Relaxed structures: Sr2Ni3

The outermost plane of Sr on both faces of a (110) film of Sr2Ni3 was replaced by Ca, Ba or La. The film has 20 atoms in its cell. They relaxed, at the in-plane lattice that an earlier step gave it.

A (110) film of Sr2Ni3, about 9 Å thick, relaxed in PBEsol (our DFT code):
20
Lattice="7.6554 0 0 0 5.675 0 0 0 21.2006" pbc="T T F"
Sr 6.758 2.205 6.39
Ni 5.781 5.344 6.986
Ni 3.831 0.875 7.548
Sr 1.073 5.029 7.643
Ni 1.921 2.106 8.184
Sr 4.373 3.583 8.641
Ni 5.717 0.961 8.888
Ni 0.008 2.053 9.484
Ni 1.875 3.333 10.237
Sr 3.114 0.686 10.462
Sr 6.941 4.741 10.738
Ni 5.702 2.093 10.964
Ni 3.836 3.373 11.716
Ni 1.889 4.466 12.313
Sr 0.545 1.844 12.56
Ni 5.749 3.321 13.017
Sr 4.901 0.398 13.558
Ni 0.003 4.552 13.653
Ni 1.953 0.083 14.215
Sr 2.93 3.221 14.811

A (110) film of Sr2Ni3, about 9 Å thick, relaxed in r2SCAN (our DFT code):
20
Lattice="7.6554 0 0 0 5.675 0 0 0 21.2006" pbc="T T F"
Sr 6.725 2.236 6.219
Ni 5.742 5.401 6.89
Ni 3.825 0.925 7.505
Sr 1.059 5.055 7.566
Ni 1.924 2.144 8.174
Sr 4.397 3.609 8.597
Ni 5.742 0.978 8.825
Ni 0.018 2.063 9.462
Ni 1.887 3.338 10.258
Sr 3.13 0.677 10.454
Sr 6.958 4.75 10.746
Ni 5.715 2.089 10.943
Ni 3.846 3.363 11.739
Ni 1.914 4.449 12.375
Sr 0.57 1.817 12.604
Ni 5.752 3.283 13.027
Sr 4.887 0.372 13.635
Ni 7.653 4.501 13.695
Ni 1.914 0.026 14.311
Sr 2.898 3.191 14.981

A (110) film of Sr2Ni3, about 9 Å thick, relaxed in optB88-vdW (CP2K):
20
Lattice="7.6554 0 0 0 5.675 0 0 0 21.2006" pbc="T T F"
Sr 6.701 2.181 6.169
Ni 5.774 5.287 6.826
Ni 3.824 0.85 7.453
Sr 1.033 5.016 7.571
Ni 1.909 2.127 8.118
Sr 4.419 3.552 8.598
Ni 5.769 0.903 8.797
Ni 0.028 2.044 9.469
Ni 1.881 3.386 10.235
Sr 3.112 0.681 10.396
Sr 6.94 4.746 10.804
Ni 5.708 2.041 10.966
Ni 3.856 3.383 11.731
Ni 1.941 4.524 12.403
Sr 0.592 1.875 12.603
Ni 5.736 3.299 13.083
Sr 4.861 0.411 13.629
Ni 7.652 4.576 13.748
Ni 1.946 0.14 14.374
Sr 2.873 3.246 15.032

A (110) film of Sr2Ni3, about 9 Å thick, with Ca for the outermost Sr, relaxed in PBEsol (our DFT code):
20
Lattice="7.6554 0 0 0 5.675 0 0 0 21.4212" pbc="T T F"
Ca 6.797 2.169 6.78
Ni 5.796 5.357 7.116
Ni 3.831 0.875 7.667
Sr 1.097 5.005 7.697
Ni 1.902 2.086 8.292
Sr 4.354 3.589 8.74
Ni 5.698 0.962 9.024
Ni 0 2.04 9.612
Ni 1.863 3.324 10.335
Sr 3.111 0.689 10.592
Sr 6.938 4.737 10.829
Ni 5.691 2.103 11.086
Ni 3.828 3.387 11.809
Ni 1.87 4.465 12.397
Sr 0.526 1.838 12.682
Ni 5.73 3.341 13.129
Sr 4.925 0.422 13.725
Ni 0.003 4.551 13.754
Ni 1.969 0.07 14.305
Ca 2.97 3.257 14.641

A (110) film of Sr2Ni3, about 9 Å thick, with Ca for the outermost Sr, relaxed in r2SCAN (our DFT code):
20
Lattice="7.6554 0 0 0 5.675 0 0 0 21.4212" pbc="T T F"
Ca 6.778 2.196 6.651
Ni 5.765 5.407 7.028
Ni 3.826 0.922 7.625
Sr 1.088 5.028 7.617
Ni 1.904 2.119 8.28
Sr 4.37 3.615 8.703
Ni 5.718 0.978 8.966
Ni 0.005 2.055 9.58
Ni 1.871 3.326 10.356
Sr 3.124 0.68 10.588
Sr 6.952 4.747 10.833
Ni 5.699 2.1 11.065
Ni 3.832 3.372 11.841
Ni 1.891 4.449 12.456
Sr 0.542 1.812 12.719
Ni 5.731 3.308 13.141
Sr 4.915 0.399 13.804
Ni 7.654 4.505 13.797
Ni 1.937 0.02 14.393
Ca 2.95 3.231 14.771

A (110) film of Sr2Ni3, about 9 Å thick, with Ba for the outermost Sr, relaxed in PBEsol (our DFT code):
20
Lattice="7.6554 0 0 0 5.675 0 0 0 21.4212" pbc="T T F"
Ba 6.751 2.147 6.32
Ni 5.796 5.382 7.056
Ni 3.817 0.851 7.663
Sr 1.066 4.995 7.774
Ni 1.921 2.091 8.303
Sr 4.389 3.567 8.733
Ni 5.717 0.962 8.989
Ni 0.005 2.065 9.602
Ni 1.878 3.332 10.351
Sr 3.11 0.672 10.563
Sr 6.938 4.755 10.858
Ni 5.706 2.095 11.071
Ni 3.833 3.362 11.819
Ni 1.889 4.465 12.432
Sr 0.561 1.86 12.689
Ni 5.748 3.335 13.118
Sr 4.894 0.431 13.647
Ni 7.645 4.575 13.758
Ni 1.969 0.044 14.365
Ba 2.923 3.28 15.102

A (110) film of Sr2Ni3, about 9 Å thick, with Ba for the outermost Sr, relaxed in r2SCAN (our DFT code):
20
Lattice="7.6554 0 0 0 5.675 0 0 0 21.4212" pbc="T T F"
Ba 6.688 2.166 6.093
Ni 5.759 5.451 6.946
Ni 3.812 0.903 7.622
Sr 1.045 5.021 7.696
Ni 1.929 2.131 8.296
Sr 4.422 3.596 8.68
Ni 5.747 0.981 8.924
Ni 0.023 2.07 9.588
Ni 1.896 3.337 10.372
Sr 3.13 0.663 10.552
Sr 6.957 4.764 10.869
Ni 5.724 2.089 11.049
Ni 3.85 3.357 11.833
Ni 1.919 4.446 12.497
Sr 0.594 1.83 12.741
Ni 5.756 3.295 13.125
Sr 4.873 0.406 13.725
Ni 7.64 4.524 13.799
Ni 1.931 5.651 14.475
Ba 2.86 3.26 15.328

A (110) film of Sr2Ni3, about 9 Å thick, with La for the outermost Sr, relaxed in PBEsol (our DFT code):
20
Lattice="7.6554 0 0 0 5.675 0 0 0 21.4212" pbc="T T F"
La 6.879 1.877 6.911
Ni 5.951 5.349 7.202
Sr 1.289 4.75 7.536
Ni 3.811 0.783 7.676
Ni 1.823 1.909 8.277
Sr 4.309 3.524 8.763
Ni 5.564 0.983 9.119
Ni 7.561 2.074 9.616
Ni 1.816 3.259 10.272
Sr 3.103 0.635 10.685
Sr 6.93 4.791 10.736
Ni 5.644 2.168 11.149
Ni 3.733 3.353 11.805
Ni 1.736 4.443 12.303
Sr 0.481 1.903 12.658
Ni 5.65 3.518 13.144
Ni 7.639 4.644 13.746
Sr 5.116 0.677 13.885
Ni 2.124 0.078 14.219
La 3.051 3.549 14.51

A (110) film of Sr2Ni3, about 9 Å thick, with La for the outermost Sr, relaxed in r2SCAN (our DFT code):
20
Lattice="7.6554 0 0 0 5.675 0 0 0 21.4212" pbc="T T F"
La 6.854 1.88 6.777
Ni 5.916 5.405 7.094
Sr 1.289 4.757 7.451
Ni 3.802 0.828 7.646
Ni 1.82 1.938 8.263
Sr 4.324 3.554 8.724
Ni 5.587 1.004 9.063
Ni 7.571 2.086 9.595
Ni 1.824 3.26 10.293
Sr 3.118 0.627 10.686
Sr 6.946 4.8 10.735
Ni 5.652 2.167 11.128
Ni 3.743 3.341 11.826
Ni 1.759 4.423 12.358
Sr 0.496 1.873 12.697
Ni 5.648 3.489 13.159
Ni 7.629 4.599 13.775
Sr 5.117 0.67 13.97
Ni 2.089 0.022 14.327
La 3.026 3.547 14.645
